Relaxed surfaces of AgAlTe2 (I-42d)

Miller indices refer to the conventional cell with roughly a = 6.3 Å, c = 12.2 Å. A slab's termination, or an adsorbate's site, needn't be the most stable one. Unless it was free, the lattice is the bulk crystal's, which may come from another functional.

A (211) slab (8 Ag, 8 Al and 16 Te atoms), relaxed in r2SCAN with the first 14 atoms held:
32
Lattice="7.5407 0 0 -0.5484 11.7427 0 0 0 26.4216" pbc="T T F"
Te 6.115 3.27 10.895
Al 6.992 10.011 11.363
Te 4.492 10.734 11.771
Ag 5.918 5.808 12.057
Te 3.3 6.678 12.526
Ag 4.844 1.606 12.751
Te 2.226 2.551 13.037
Al 3.222 9.145 13.445
Te 0.722 9.944 13.67
Al 2.148 4.943 14.139
Te 7.189 5.666 14.547
Ag 1.074 0.74 14.833
Te 5.996 1.609 15.302
Ag 6.992 8.28 15.527
Te 4.627 1.261 6.984
Ag 6.816 0.432 8.171
Al 4.429 2.827 8.972
Te 2.201 4.144 8.967
Ag 3.593 11.672 9.356
Te 0.742 11.74 9.804
Te 6.726 7.778 10.08
Ag 1.424 6.406 10.548
Al 1.097 2.496 10.658
Al 5.474 4.062 15.545
Te 4.4 9.288 15.738
Te 3.246 4.823 16.522
Ag 2.629 7.576 16.892
Al 4.147 11.63 16.966
Te 2.26 0.721 17.399
Al 0.122 10.528 18.081
Te 0.354 8.031 18.215
Te 5.537 11.534 19.111
